Relaxed structures from a DFT study of these cases:
- Hf in place of one Mo atom in the top plane of the stepped Mo(321) surface
- Hf in place of one Mo atom 0.7 Å below the stepped Mo(321) surface
- Hf in place of one Mo atom 2.3 Å below the stepped Mo(321) surface
- Hf in place of one Mo atom 4.0 Å below the stepped Mo(321) surface

They can include metastable forms, forms that only their symmetry keeps from distorting, and reference structures, such as a clean host or a free molecule. Many lattices were held, and may come from another functional. Learned potentials proposed many of the starting structures, and made any amorphous part.

A slab (1 Hf and 38 Mo atoms), relaxed in rev-vdW-DF2 with the first 12 atoms held:
39
Lattice="8.1806 0 0 -3.6358 6.802 0 0 0 23.6" pbc="T T F"
Mo 0.909 1.943 5.5
Mo 3.636 1.943 5.5
Mo 6.363 1.943 5.5
Mo 0 4.373 6.341
Mo 2.727 4.373 6.341
Mo 5.454 4.373 6.341
Mo 0 0 7.183
Mo 2.727 0 7.183
Mo 5.454 0 7.183
Mo -0.909 2.429 8.025
Mo 1.818 2.429 8.025
Mo 4.545 2.429 8.025
Mo -1.85 4.843 8.81
Mo 0.876 4.845 8.809
Mo 3.608 4.842 8.811
Mo 0.879 0.47 9.68
Mo 3.61 0.467 9.687
Mo 6.333 0.468 9.684
Mo -0.009 2.905 10.519
Mo 2.712 2.905 10.528
Mo 5.447 2.91 10.534
Mo -0.907 5.337 11.368
Mo 1.828 5.338 11.369
Mo 4.548 5.345 11.375
Mo 4.546 0.947 12.225
Mo 1.826 0.964 12.222
Mo 7.281 0.961 12.232
Mo 3.625 3.391 13.04
Mo 6.349 3.384 13.033
Mo 0.876 3.397 13.082
Mo -2.75 5.808 13.918
Mo 2.703 5.825 13.909
Mo -0.006 5.85 13.895
Mo -0.048 1.397 14.645
Mo 2.665 1.409 14.643
Mo 5.403 1.46 14.648
Mo 1.821 3.836 15.362
Mo 4.448 3.848 15.378
Hf -0.983 3.899 15.638

A slab (1 Hf and 38 Mo atoms), relaxed in rev-vdW-DF2 with the first 12 atoms held:
39
Lattice="8.1806 0 0 -3.6358 6.802 0 0 0 23.6" pbc="T T F"
Mo 0.909 1.943 5.5
Mo 3.636 1.943 5.5
Mo 6.363 1.943 5.5
Mo 0 4.373 6.341
Mo 2.727 4.373 6.341
Mo 5.454 4.373 6.341
Mo 0 0 7.183
Mo 2.727 0 7.183
Mo 5.454 0 7.183
Mo -0.909 2.429 8.025
Mo 1.818 2.429 8.025
Mo 4.545 2.429 8.025
Mo -1.85 4.846 8.804
Mo 0.878 4.846 8.81
Mo 3.6 4.848 8.812
Mo 0.881 0.467 9.679
Mo 3.608 0.465 9.688
Mo 6.339 0.474 9.686
Mo -0.016 2.91 10.522
Mo 2.712 2.909 10.516
Mo 5.437 2.915 10.521
Mo -0.905 5.339 11.363
Mo 1.815 5.33 11.376
Mo 4.551 5.337 11.364
Mo 1.805 0.974 12.248
Mo 4.551 0.972 12.207
Mo 7.27 0.955 12.221
Mo 3.638 3.409 13.042
Mo -1.786 3.378 13.076
Mo 0.908 3.393 13.057
Mo -2.734 5.792 13.865
Mo -0.023 5.831 13.906
Mo 2.694 5.843 13.897
Mo 2.734 1.446 14.639
Mo 5.327 1.452 14.631
Hf -0.067 1.371 14.921
Mo 1.778 3.853 15.371
Mo 4.492 3.906 15.376
Mo -0.957 3.974 15.41

A slab (1 Hf and 38 Mo atoms), relaxed in rev-vdW-DF2 with the first 12 atoms held:
39
Lattice="8.1806 0 0 -3.6358 6.802 0 0 0 23.6" pbc="T T F"
Mo 0.909 1.943 5.5
Mo 3.636 1.943 5.5
Mo 6.363 1.943 5.5
Mo 0 4.373 6.341
Mo 2.727 4.373 6.341
Mo 5.454 4.373 6.341
Mo 0 0 7.183
Mo 2.727 0 7.183
Mo 5.454 0 7.183
Mo -0.909 2.429 8.025
Mo 1.818 2.429 8.025
Mo 4.545 2.429 8.025
Mo -1.854 4.848 8.808
Mo 0.876 4.845 8.802
Mo 3.599 4.849 8.81
Mo 0.878 0.469 9.676
Mo 3.6 0.457 9.688
Mo 6.331 0.465 9.682
Mo -0.006 2.904 10.523
Mo 2.712 2.903 10.517
Mo 5.421 2.895 10.499
Mo 1.819 5.341 11.376
Mo -0.888 5.37 11.354
Mo 4.536 5.355 11.386
Mo 1.831 0.947 12.246
Mo 7.294 0.933 12.226
Mo 4.552 0.958 12.25
Hf -1.819 3.402 13.068
Mo 0.952 3.387 13.056
Mo 3.59 3.394 13.071
Mo 2.697 5.823 13.949
Mo -2.777 5.837 13.969
Mo -0.015 5.788 13.967
Mo -0.065 1.442 14.667
Mo 2.658 1.42 14.668
Mo 5.349 1.389 14.689
Mo 4.476 3.834 15.383
Mo 1.748 3.835 15.454
Mo -0.782 3.871 15.498

A slab (1 Hf and 38 Mo atoms), relaxed in rev-vdW-DF2 with the first 12 atoms held:
39
Lattice="8.1806 0 0 -3.6358 6.802 0 0 0 23.6" pbc="T T F"
Mo 0.909 1.943 5.5
Mo 3.636 1.943 5.5
Mo 6.363 1.943 5.5
Mo 0 4.373 6.341
Mo 2.727 4.373 6.341
Mo 5.454 4.373 6.341
Mo 0 0 7.183
Mo 2.727 0 7.183
Mo 5.454 0 7.183
Mo -0.909 2.429 8.025
Mo 1.818 2.429 8.025
Mo 4.545 2.429 8.025
Mo -1.846 4.845 8.81
Mo 0.873 4.847 8.808
Mo 3.592 4.838 8.788
Mo 0.9 0.497 9.667
Mo 3.608 0.47 9.683
Mo 6.329 0.472 9.691
Mo -0.009 2.904 10.532
Mo 2.712 2.908 10.538
Mo 5.455 2.868 10.52
Mo -0.859 5.342 11.402
Mo 1.776 5.342 11.392
Hf 4.549 5.338 11.393
Mo 1.834 0.963 12.249
Mo 4.557 0.962 12.255
Mo 7.274 0.993 12.267
Mo -1.801 3.383 13.088
Mo 0.918 3.394 13.085
Mo 3.634 3.363 13.109
Mo -2.733 5.831 14.012
Mo -0.014 5.819 13.965
Mo 2.713 5.822 13.956
Mo -0.057 1.448 14.68
Mo 5.392 1.429 14.687
Mo 2.679 1.453 14.669
Mo -0.933 3.841 15.42
Mo 4.537 3.835 15.43
Mo 1.783 3.853 15.418
